Relaxed structures from a DFT study of MoH2(cyclo[CCHCHCHCH])Cp adsorbed on Si-terminated Mo3Si(110)

They can include metastable forms and reference structures, such as a clean host or a free molecule. Learned potentials proposed many of the starting structures, and made any amorphous part.

A slab (C10H11Mo73Si36), relaxed in rev-vdW-DF2 with the first 48 atoms held:
130
Lattice="14.6733 0 0 -4.8911 13.8341 0 0 0 25" pbc="T T F"
Si 7.337 0 6
Si 3.261 1.153 6
Si -0.815 2.306 6
Si 9.782 3.459 6
Si 5.706 4.611 6
Si 1.63 5.764 6
Si -2.446 6.917 6
Si 8.152 8.07 6
Si 4.076 9.223 6
Si 0 10.376 6
Si -4.076 11.528 6
Si 6.522 12.681 6
Mo 0.815 0.288 6.865
Mo 9.782 0.865 6.865
Mo 7.337 2.594 6.865
Mo 1.63 3.17 6.865
Mo -0.815 4.9 6.865
Mo 8.152 5.476 6.865
Mo 5.706 7.205 6.865
Mo 0 7.782 6.865
Mo -2.446 9.511 6.865
Mo 6.521 10.087 6.865
Mo 4.076 11.817 6.865
Mo -1.63 12.393 6.865
Mo 5.299 0.576 7.729
Mo 12.635 0.576 7.729
Mo 4.484 2.882 7.729
Mo 11.82 2.882 7.729
Mo 3.668 5.188 7.729
Mo 11.005 5.188 7.729
Mo 2.853 7.493 7.729
Mo 10.19 7.493 7.729
Mo 2.038 9.799 7.729
Mo 9.375 9.799 7.729
Mo 1.223 12.105 7.729
Mo 8.559 12.105 7.729
Mo 8.152 0.288 8.594
Mo 2.446 0.865 8.594
Mo 0 2.594 8.594
Mo 8.967 3.17 8.594
Mo 6.522 4.9 8.594
Mo 0.815 5.476 8.594
Mo -1.63 7.205 8.594
Mo 7.337 7.782 8.594
Mo 4.891 9.511 8.594
Mo -0.815 10.087 8.594
Mo -3.261 11.817 8.594
Mo 5.706 12.393 8.594
Si 0.007 0.002 9.423
Si 10.591 1.148 9.44
Si 6.534 2.311 9.431
Si 2.427 3.455 9.443
Si -1.61 4.613 9.438
Si 8.95 5.762 9.44
Si 4.906 6.919 9.435
Si 0.801 8.065 9.435
Si -3.248 9.23 9.438
Si 7.328 10.381 9.449
Si 3.27 11.531 9.43
Si -0.827 12.676 9.426
Mo 4.176 1.476 10.317
Mo 12.964 1.986 10.321
Mo 10.69 3.77 10.31
Mo 4.793 4.285 10.322
Mo 2.541 6.084 10.322
Mo 11.315 6.595 10.313
Mo 9.052 8.41 10.321
Mo 3.163 8.898 10.319
Mo 0.914 10.699 10.322
Mo 9.679 11.217 10.318
Mo 7.422 13 10.34
Mo 1.532 13.51 10.319
Mo 5.286 10.942 11.143
Mo -2.021 10.954 11.149
Mo -2.832 13.255 11.148
Mo 4.468 13.255 11.146
Mo 1.226 1.727 11.153
Mo 8.541 1.733 11.156
Mo 0.411 4.03 11.181
Mo 7.731 4.037 11.156
Mo -0.4 6.342 11.159
Mo 6.923 6.34 11.163
Mo -1.215 8.645 11.162
Mo 6.112 8.643 11.16
Mo 5.773 2.043 12.116
Mo 3.183 3.719 12.112
Mo 12.301 4.362 12.075
Mo 9.72 6.029 12.111
Mo 4.15 6.656 12.112
Mo 1.565 8.337 12.113
Mo 10.683 8.969 12.097
Mo 2.526 11.265 12.108
Mo -0.069 12.943 12.113
Mo 9.146 13.579 12.104
Mo 11.264 1.417 12.163
Mo 7.987 10.579 12.172
Si 3.338 1.178 12.685
Si 13.765 2.25 12.72
Si 9.836 3.504 12.682
Si 5.626 4.583 12.692
Si 1.713 5.799 12.694
Si 12.154 6.895 12.684
Si 8.24 8.079 12.694
Si 4.01 9.2 12.695
Si 0.083 10.403 12.692
Si 10.539 11.486 12.662
Si 6.521 12.711 12.706
Si 2.366 13.807 12.69
H 10.834 1.04 14.005
H 8.998 13.422 13.985
Mo 12.521 0.69 14.454
C 7.557 11.146 14.619
H 8.648 11.094 14.627
C 6.801 12.427 14.594
C 5.511 12.105 15.133
C 6.72 10.173 15.206
H 4.669 12.798 15.162
H 7.003 9.139 15.403
H -0.104 2.707 15.517
H 11.939 3.411 15.524
C 5.471 10.754 15.503
C 13.737 2.088 15.843
C 12.352 2.465 15.868
H 4.613 10.236 15.93
C 13.839 0.781 16.411
H 0.08 0.202 16.514
C 11.614 1.387 16.464
H 10.542 1.367 16.641
C 12.538 0.36 16.799
H 7.396 13.23 17.232

A slab (C10H11Mo73Si36), relaxed in rev-vdW-DF2 with the first 48 atoms held:
130
Lattice="14.6733 0 0 -4.8911 13.8341 0 0 0 25" pbc="T T F"
Si 7.337 0 6
Si 3.261 1.153 6
Si -0.815 2.306 6
Si 9.782 3.459 6
Si 5.706 4.611 6
Si 1.63 5.764 6
Si -2.446 6.917 6
Si 8.152 8.07 6
Si 4.076 9.223 6
Si 0 10.376 6
Si -4.076 11.528 6
Si 6.522 12.681 6
Mo 0.815 0.288 6.865
Mo 9.782 0.865 6.865
Mo 7.337 2.594 6.865
Mo 1.63 3.17 6.865
Mo -0.815 4.9 6.865
Mo 8.152 5.476 6.865
Mo 5.706 7.205 6.865
Mo 0 7.782 6.865
Mo -2.446 9.511 6.865
Mo 6.521 10.087 6.865
Mo 4.076 11.817 6.865
Mo -1.63 12.393 6.865
Mo 5.299 0.576 7.729
Mo 12.635 0.576 7.729
Mo 4.484 2.882 7.729
Mo 11.82 2.882 7.729
Mo 3.668 5.188 7.729
Mo 11.005 5.188 7.729
Mo 2.853 7.493 7.729
Mo 10.19 7.493 7.729
Mo 2.038 9.799 7.729
Mo 9.375 9.799 7.729
Mo 1.223 12.105 7.729
Mo 8.559 12.105 7.729
Mo 8.152 0.288 8.594
Mo 2.446 0.865 8.594
Mo 0 2.594 8.594
Mo 8.967 3.17 8.594
Mo 6.522 4.9 8.594
Mo 0.815 5.476 8.594
Mo -1.63 7.205 8.594
Mo 7.337 7.782 8.594
Mo 4.891 9.511 8.594
Mo -0.815 10.087 8.594
Mo -3.261 11.817 8.594
Mo 5.706 12.393 8.594
Si 0.016 0.007 9.442
Si 10.588 1.149 9.432
Si 6.54 2.316 9.438
Si 2.436 3.46 9.437
Si -1.617 4.612 9.429
Si 8.966 5.762 9.417
Si 4.902 6.916 9.432
Si 0.809 8.065 9.422
Si -3.249 9.229 9.431
Si 7.315 10.37 9.446
Si 3.28 11.527 9.435
Si -0.832 12.681 9.438
Mo 4.159 1.497 10.314
Mo 12.952 1.984 10.322
Mo 10.701 3.781 10.323
Mo 2.54 6.068 10.322
Mo 11.316 6.593 10.32
Mo 9.068 8.393 10.322
Mo 3.181 8.892 10.326
Mo 0.911 10.689 10.312
Mo 9.684 11.205 10.321
Mo 7.431 13 10.323
Mo 1.535 13.511 10.311
Mo 4.795 4.298 10.36
Mo 7.799 4.033 11.13
Mo -0.433 6.347 11.136
Mo 6.964 6.351 11.127
Mo 1.234 1.74 11.177
Mo 8.582 1.719 11.157
Mo 0.4 4.034 11.175
Mo 6.106 8.638 11.159
Mo -1.238 8.657 11.155
Mo 5.291 10.942 11.189
Mo -2.047 10.957 11.156
Mo 4.494 13.25 11.159
Mo -2.857 13.262 11.16
Mo 11.339 1.41 12.113
Mo 5.803 2.044 12.073
Mo 12.307 4.353 12.11
Mo 9.713 6.026 12.113
Mo 4.197 6.636 12.136
Mo 1.462 8.338 12.103
Mo 10.668 8.965 12.112
Mo 8.073 10.633 12.111
Mo 2.531 11.28 12.081
Mo -0.056 12.954 12.11
Mo 9.044 13.57 12.111
Mo 3.137 3.717 12.193
Si 3.357 1.171 12.686
Si 13.776 2.271 12.694
Si 9.875 3.483 12.696
Si 5.826 4.575 12.67
Si 1.602 5.834 12.667
Si 12.147 6.895 12.689
Si 8.225 8.094 12.692
Si 3.948 9.152 12.736
Si 0.067 10.425 12.683
Si 10.518 11.503 12.691
Si 6.608 12.71 12.697
Si 2.375 13.808 12.682
H 1.431 8.183 14.009
C 4.022 5.414 14.217
H 1.646 6.129 14.392
C 3.372 4.143 14.543
Mo 2.972 7.365 14.456
H 2.285 4.02 14.616
C 5.443 5.163 14.605
H 6.138 5.994 14.752
C 4.263 3.336 15.324
C 5.497 3.943 15.387
H 3.782 10.155 15.458
H 3.998 2.373 15.758
H 6.403 3.535 15.835
H 5.56 8.141 15.816
C 3.551 9.158 15.824
C 4.492 8.088 16.012
H 1.351 9.278 16.227
C 2.275 8.706 16.263
C 3.778 6.991 16.6
C 2.415 7.368 16.739
H 4.199 6.029 16.882
H 1.617 6.747 17.135

A slab (C10H11Mo73Si36), relaxed in rev-vdW-DF2 with the first 48 atoms held:
130
Lattice="14.6733 0 0 -4.8911 13.8341 0 0 0 25" pbc="T T F"
Si 7.337 0 6
Si 3.261 1.153 6
Si -0.815 2.306 6
Si 9.782 3.459 6
Si 5.706 4.611 6
Si 1.63 5.764 6
Si -2.446 6.917 6
Si 8.152 8.07 6
Si 4.076 9.223 6
Si 0 10.376 6
Si -4.076 11.528 6
Si 6.522 12.681 6
Mo 0.815 0.288 6.865
Mo 9.782 0.865 6.865
Mo 7.337 2.594 6.865
Mo 1.63 3.17 6.865
Mo -0.815 4.9 6.865
Mo 8.152 5.476 6.865
Mo 5.706 7.205 6.865
Mo 0 7.782 6.865
Mo -2.446 9.511 6.865
Mo 6.521 10.087 6.865
Mo 4.076 11.817 6.865
Mo -1.63 12.393 6.865
Mo 5.299 0.576 7.729
Mo 12.635 0.576 7.729
Mo 4.484 2.882 7.729
Mo 11.82 2.882 7.729
Mo 3.668 5.188 7.729
Mo 11.005 5.188 7.729
Mo 2.853 7.493 7.729
Mo 10.19 7.493 7.729
Mo 2.038 9.799 7.729
Mo 9.375 9.799 7.729
Mo 1.223 12.105 7.729
Mo 8.559 12.105 7.729
Mo 8.152 0.288 8.594
Mo 2.446 0.865 8.594
Mo 0 2.594 8.594
Mo 8.967 3.17 8.594
Mo 6.522 4.9 8.594
Mo 0.815 5.476 8.594
Mo -1.63 7.205 8.594
Mo 7.337 7.782 8.594
Mo 4.891 9.511 8.594
Mo -0.815 10.087 8.594
Mo -3.261 11.817 8.594
Mo 5.706 12.393 8.594
Si 0.014 0.007 9.439
Si 10.59 1.149 9.431
Si 6.537 2.321 9.434
Si 2.433 3.47 9.446
Si -1.614 4.612 9.428
Si 8.967 5.762 9.411
Si 4.902 6.911 9.448
Si 0.808 8.06 9.416
Si -3.254 9.229 9.426
Si 7.311 10.367 9.45
Si 3.283 11.526 9.437
Si -0.83 12.679 9.437
Mo 4.153 1.491 10.306
Mo 12.954 1.984 10.322
Mo 10.703 3.782 10.321
Mo 2.545 6.08 10.339
Mo 11.313 6.593 10.32
Mo 9.06 8.394 10.321
Mo 3.19 8.882 10.321
Mo 0.911 10.689 10.3
Mo 9.68 11.206 10.32
Mo 7.43 13 10.324
Mo 1.536 13.513 10.314
Mo 4.779 4.305 10.358
Mo 7.802 4.034 11.119
Mo -0.427 6.345 11.127
Mo 6.973 6.36 11.12
Mo -1.246 8.654 11.143
Mo 1.229 1.738 11.18
Mo 8.586 1.717 11.156
Mo 0.401 4.032 11.182
Mo 6.101 8.639 11.18
Mo 5.289 10.942 11.191
Mo -2.053 10.957 11.15
Mo -2.863 13.262 11.156
Mo 4.5 13.252 11.158
Mo 5.817 2.025 12.034
Mo 11.34 1.411 12.112
Mo 12.31 4.354 12.107
Mo 9.715 6.027 12.114
Mo 1.438 8.34 12.08
Mo 10.673 8.964 12.107
Mo 8.074 10.635 12.113
Mo 2.521 11.281 12.074
Mo -0.068 12.95 12.104
Mo 9.045 13.571 12.11
Mo 3.132 3.719 12.221
Mo 4.218 6.639 12.23
Si 5.848 4.561 12.637
Si 3.355 1.167 12.687
Si 13.775 2.269 12.698
Si 9.874 3.486 12.693
Si 1.614 5.827 12.693
Si 12.152 6.894 12.686
Si 8.233 8.098 12.696
Si 3.931 9.162 12.745
Si 0.051 10.431 12.668
Si 10.517 11.501 12.689
Si 6.609 12.709 12.698
Si 2.376 13.8 12.688
H 1.024 8.154 13.949
C 3.845 5.905 14.404
H 1.525 6.197 14.396
C 5.272 5.908 14.458
H 5.91 6.793 14.489
Mo 2.631 7.647 14.502
C 3.452 4.49 14.608
C 5.765 4.545 14.708
C 4.595 3.729 14.883
H 2.44 4.162 14.86
H 4.612 2.671 15.14
H 6.76 4.303 15.082
H 2.526 10.555 15.338
H 4.879 9.284 15.822
C 2.641 9.571 15.786
C 3.886 8.892 16.029
H 0.524 8.976 16.23
C 1.585 8.743 16.264
C 3.581 7.66 16.672
C 2.168 7.553 16.798
H 4.301 6.91 16.986
H 1.627 6.718 17.236

A slab (C10H11Mo73Si36), relaxed in rev-vdW-DF2 with the first 48 atoms held:
130
Lattice="14.6733 0 0 -4.8911 13.8341 0 0 0 25" pbc="T T F"
Si 7.337 0 6
Si 3.261 1.153 6
Si -0.815 2.306 6
Si 9.782 3.459 6
Si 5.706 4.611 6
Si 1.63 5.764 6
Si -2.446 6.917 6
Si 8.152 8.07 6
Si 4.076 9.223 6
Si 0 10.376 6
Si -4.076 11.528 6
Si 6.522 12.681 6
Mo 0.815 0.288 6.865
Mo 9.782 0.865 6.865
Mo 7.337 2.594 6.865
Mo 1.63 3.17 6.865
Mo -0.815 4.9 6.865
Mo 8.152 5.476 6.865
Mo 5.706 7.205 6.865
Mo 0 7.782 6.865
Mo -2.446 9.511 6.865
Mo 6.521 10.087 6.865
Mo 4.076 11.817 6.865
Mo -1.63 12.393 6.865
Mo 5.299 0.576 7.729
Mo 12.635 0.576 7.729
Mo 4.484 2.882 7.729
Mo 11.82 2.882 7.729
Mo 3.668 5.188 7.729
Mo 11.005 5.188 7.729
Mo 2.853 7.493 7.729
Mo 10.19 7.493 7.729
Mo 2.038 9.799 7.729
Mo 9.375 9.799 7.729
Mo 1.223 12.105 7.729
Mo 8.559 12.105 7.729
Mo 8.152 0.288 8.594
Mo 2.446 0.865 8.594
Mo 0 2.594 8.594
Mo 8.967 3.17 8.594
Mo 6.522 4.9 8.594
Mo 0.815 5.476 8.594
Mo -1.63 7.205 8.594
Mo 7.337 7.782 8.594
Mo 4.891 9.511 8.594
Mo -0.815 10.087 8.594
Mo -3.261 11.817 8.594
Mo 5.706 12.393 8.594
Si 0.005 0.009 9.432
Si 10.591 1.147 9.434
Si 6.541 2.309 9.439
Si 2.443 3.46 9.421
Si -1.609 4.613 9.438
Si 8.954 5.756 9.438
Si 4.906 6.919 9.431
Si 0.802 8.067 9.429
Si -3.248 9.234 9.437
Si 7.329 10.376 9.418
Si 3.269 11.537 9.435
Si -0.832 12.672 9.444
Mo 4.176 1.476 10.32
Mo 10.697 3.756 10.312
Mo 4.799 4.287 10.322
Mo 2.548 6.091 10.319
Mo 11.317 6.593 10.31
Mo 9.054 8.403 10.314
Mo 3.16 8.9 10.316
Mo 0.906 10.701 10.326
Mo 9.696 11.229 10.333
Mo 7.407 13.014 10.335
Mo 1.536 13.513 10.324
Mo 12.955 1.976 10.362
Mo 1.255 1.741 11.134
Mo 0.448 4.068 11.137
Mo 5.283 10.934 11.131
Mo -2.857 13.255 11.148
Mo 8.573 1.727 11.176
Mo 7.745 4.031 11.159
Mo 6.926 6.335 11.158
Mo -0.396 6.36 11.155
Mo 6.107 8.632 11.152
Mo -1.218 8.655 11.159
Mo -2.04 10.954 11.186
Mo 4.481 13.254 11.174
Mo 5.778 2.042 12.112
Mo 3.193 3.723 12.111
Mo 12.315 4.365 12.071
Mo 9.726 6.035 12.109
Mo 4.158 6.654 12.112
Mo 1.557 8.337 12.113
Mo 10.694 8.947 12.083
Mo 8.014 10.588 12.106
Mo 2.521 11.267 12.109
Mo -0.079 12.942 12.114
Mo 9.069 13.601 12.125
Mo 11.279 1.382 12.186
Si 3.332 1.177 12.689
Si -0.753 2.406 12.68
Si 9.865 3.507 12.681
Si 5.635 4.582 12.692
Si 1.722 5.806 12.693
Si 12.158 6.89 12.682
Si 8.231 8.086 12.69
Si 3.999 9.192 12.684
Si 0.085 10.403 12.698
Si 10.497 11.456 12.748
Si 6.55 12.598 12.714
Si 2.36 13.807 12.693
H 8.059 10.719 13.942
H -4.613 13.205 13.987
C 12.923 0.683 14.209
Mo 8.6 12.382 14.447
C 11.614 1.224 14.534
H 10.706 0.611 14.589
C 13.86 1.78 14.618
H 0.234 1.55 14.835
C 11.774 2.417 15.325
C 13.104 2.748 15.397
H 10.947 2.976 15.761
H -1.143 3.636 15.862
H 7.807 9.833 15.98
H 10.416 10.529 16.047
C 8.194 10.831 16.171
C 9.573 11.196 16.203
C 7.409 11.995 16.442
H 6.325 12.039 16.497
C 9.642 12.592 16.512
H -4.121 13.173 16.63
C 8.312 13.075 16.665
H 12.921 0.266 16.895
